Relaxed structures: P6/mmm YGa2(10-11) on P63/mmc AlTi4N3(0001)

4 cells of YGa2(10-11) on 12 of AlTi4N3(0001), with [11-2-3] along [11-20]; the film is strained by +1.8% and −0.6% in the plane and −0.1% along its normal. The learned potential PET-MAD placed the film on the substrate, for up to three pairs of terminations. DFT then relaxed up to 6 Å on each side of the interface, with the rest of the substrate held and the rest of the film rigid, and the same atoms of each slab alone.

The interface (12 Al, 40 Ga, 36 N, 48 Ti and 20 Y atoms), relaxed in r2SCAN+rVV10:
156
Lattice="-5.957 0 0 0 -15.4766 0 0 0 38.4" pbc="T T F"
Al -4.472 -14.621 7.644
Al -1.493 -14.621 7.644
Al -2.982 -12.042 7.644
Al -0.004 -12.042 7.644
Al -4.472 -9.463 7.644
Al -1.493 -9.463 7.644
Al -2.982 -6.883 7.644
Al -0.004 -6.883 7.644
Al -4.472 -4.304 7.644
Al -1.493 -4.304 7.644
Al -2.982 -1.724 7.644
Al -0.004 -1.724 7.644
Ti -4.472 -12.899 9.865
Ti -1.493 -12.899 9.865
Ti -2.983 -10.319 9.865
Ti -0.004 -10.319 9.865
Ti -4.472 -7.74 9.865
Ti -1.493 -7.74 9.865
Ti -2.983 -5.16 9.865
Ti -0.004 -5.16 9.865
Ti -4.472 -2.581 9.865
Ti -1.493 -2.581 9.865
Ti -2.983 -0.001 9.865
Ti -0.004 -0.001 9.865
N -2.982 -13.758 11.018
N -0.004 -13.758 11.018
N -4.471 -11.178 11.018
N -1.493 -11.178 11.018
N -2.982 -8.599 11.018
N -0.004 -8.599 11.018
N -4.471 -6.019 11.018
N -1.493 -6.019 11.018
N -2.982 -3.44 11.018
N -0.004 -3.44 11.018
N -4.471 -0.861 11.018
N -1.493 -0.861 11.018
Ti -4.474 -14.618 12.214
Ti -1.496 -14.618 12.214
Ti -2.985 -12.038 12.214
Ti -0.007 -12.038 12.214
Ti -4.474 -9.459 12.214
Ti -1.496 -9.459 12.214
Ti -2.985 -6.88 12.214
Ti -0.007 -6.88 12.214
Ti -4.474 -4.3 12.214
Ti -1.496 -4.3 12.214
Ti -2.985 -1.721 12.214
Ti -0.007 -1.721 12.214
N -5.945 -10.317 13.444
N -2.972 -10.314 13.445
N -4.465 -12.906 13.457
N -1.487 -12.911 13.456
N -4.471 -7.733 13.456
N -1.49 -7.734 13.454
N -2.996 -5.156 13.463
N -0.017 -5.159 13.461
N -4.488 -2.574 13.459
N -1.511 -2.574 13.465
N -2.989 -0.001 13.468
N -0.015 -0.002 13.469
Ti -5.937 -13.762 14.736
Ti -2.97 -13.758 14.735
Ti -4.452 -11.198 14.694
Ti -1.468 -11.18 14.677
Ti -5.938 -8.591 14.714
Ti -2.986 -8.584 14.7
Ti -4.488 -6.032 14.733
Ti -1.518 -6.016 14.716
Ti -3.008 -3.439 14.717
Ti -0.041 -3.43 14.721
Ti -4.482 -0.857 14.727
Ti -1.508 -0.858 14.738
N -5.911 -12.046 15.891
N -2.946 -12.04 15.911
N -1.446 -9.466 15.872
N -4.444 -9.45 15.914
N -3.019 -6.889 15.943
N -4.512 -4.323 15.93
N -1.554 -4.278 15.935
N -3.02 -1.7 15.931
N -4.475 -14.604 15.956
N -1.477 -14.606 15.959
N -0.006 -6.892 15.956
N -0.044 -1.723 15.953
Ti -2.921 -10.299 16.94
Ti -1.427 -12.855 17.028
Ti -5.886 -10.347 17.002
Ti -1.508 -7.778 16.996
Ti -0.091 -5.153 17.021
Ti -4.524 -2.605 17.013
Ti -3.009 -15.43 17.097
Ti -4.425 -12.851 17.119
Ti -3.026 -5.18 17.068
Ti -1.592 -2.556 17.121
Ti -0.016 -0.036 17.101
Ti -4.49 -7.742 17.208
Ga -0.697 -9.198 19.192
Ga -4.764 -5.623 19.183
Ga -3.803 -1.409 19.218
Ga -2.476 -13.35 19.313
Ga -0.365 -11.726 19.389
Ga -3.007 -3.789 19.419
Ga -1.582 -0.355 19.445
Y -3.468 -10.525 19.794
Y -1.813 -6.587 19.834
Y -5.032 -14.373 19.911
Y -0.148 -3.01 19.886
Ga -4.856 -7.816 20.167
Ga -5.191 -12.1 21.873
Ga -2.091 -4.35 21.852
Ga -0.629 -0.555 21.876
Ga -3.438 -8.321 22.011
Y -0.493 -9.368 22.318
Y -3.461 -1.675 22.306
Y -2.033 -13.278 22.35
Y -4.952 -5.576 22.375
Ga -5.026 -14.366 22.849
Ga -3.515 -10.579 22.825
Ga -1.983 -6.588 22.842
Ga -0.483 -2.789 22.824
Ga -3.482 -14.938 24.626
Ga -1.992 -11.068 24.626
Ga -0.503 -7.199 24.626
Ga -4.971 -3.33 24.626
Y -4.967 -12.178 25.078
Y -3.478 -8.309 25.078
Y -1.989 -4.44 25.078
Y -0.499 -0.571 25.078
Ga -1.979 -13.29 25.534
Ga -0.49 -9.421 25.534
Ga -4.958 -5.552 25.534
Ga -3.469 -1.683 25.534
Ga -0.482 -13.84 27.332
Ga -4.949 -9.971 27.332
Ga -3.46 -6.102 27.332
Ga -1.971 -2.233 27.332
Y -3.476 -14.942 27.744
Y -1.987 -11.073 27.744
Y -0.498 -7.204 27.744
Y -4.965 -3.335 27.744
Ga -4.862 -12.221 28.231
Ga -3.373 -8.352 28.231
Ga -1.884 -4.483 28.231
Ga -0.395 -0.614 28.231
Ga -3.399 -12.754 30.191
Ga -1.91 -8.884 30.191
Ga -0.42 -5.015 30.191
Ga -4.888 -1.146 30.191
Y -0.386 -13.882 30.419
Y -4.854 -10.013 30.419
Y -3.365 -6.144 30.419
Y -1.875 -2.275 30.419
Ga -3.051 -15.101 30.815
Ga -1.562 -11.232 30.815
Ga -0.073 -7.362 30.815
Ga -4.54 -3.493 30.815

The strained slab of P6/mmm YGa2(10-11) alone (40 Ga and 20 Y atoms), relaxed in r2SCAN+rVV10:
60
Lattice="-5.957 0 0 0 -15.4766 0 0 0 25.6" pbc="T T F"
Ga -2.415 -13.058 7.027
Ga -0.926 -9.189 7.027
Ga -5.393 -5.32 7.027
Ga -3.904 -1.451 7.027
Y -5.091 -14.263 7.435
Y -3.602 -10.394 7.435
Y -2.113 -6.525 7.435
Y -0.623 -2.656 7.435
Ga -2.116 -15.387 7.712
Ga -0.627 -11.518 7.712
Ga -5.094 -7.649 7.712
Ga -3.604 -3.78 7.711
Ga -5.046 -12.072 9.587
Ga -3.557 -8.202 9.588
Ga -2.068 -4.333 9.588
Ga -0.579 -0.464 9.588
Y -2.041 -13.189 10.118
Y -0.552 -9.319 10.118
Y -5.02 -5.45 10.118
Y -3.53 -1.581 10.117
Ga -5.098 -14.268 10.588
Ga -3.61 -10.399 10.59
Ga -2.119 -6.53 10.589
Ga -0.63 -2.661 10.588
Ga -3.549 -14.837 12.347
Ga -2.06 -10.968 12.347
Ga -0.571 -7.099 12.347
Ga -5.039 -3.23 12.347
Y -5.035 -12.078 12.8
Y -3.546 -8.208 12.8
Y -2.056 -4.339 12.8
Y -0.567 -0.47 12.8
Ga -2.047 -13.19 13.256
Ga -0.558 -9.321 13.256
Ga -5.026 -5.452 13.256
Ga -3.537 -1.582 13.256
Ga -0.549 -13.74 15.054
Ga -5.017 -9.87 15.054
Ga -3.528 -6.001 15.054
Ga -2.039 -2.132 15.054
Y -3.544 -14.842 15.465
Y -2.055 -10.972 15.465
Y -0.566 -7.103 15.465
Y -5.033 -3.234 15.465
Ga -4.93 -12.121 15.952
Ga -3.441 -8.252 15.952
Ga -1.952 -4.382 15.952
Ga -0.462 -0.513 15.952
Ga -3.467 -12.653 17.913
Ga -1.977 -8.784 17.913
Ga -0.488 -4.915 17.913
Ga -4.956 -1.046 17.913
Y -0.454 -13.781 18.14
Y -4.922 -9.912 18.14
Y -3.432 -6.043 18.14
Y -1.943 -2.174 18.14
Ga -3.119 -15 18.537
Ga -1.63 -11.131 18.537
Ga -0.14 -7.262 18.537
Ga -4.608 -3.393 18.537
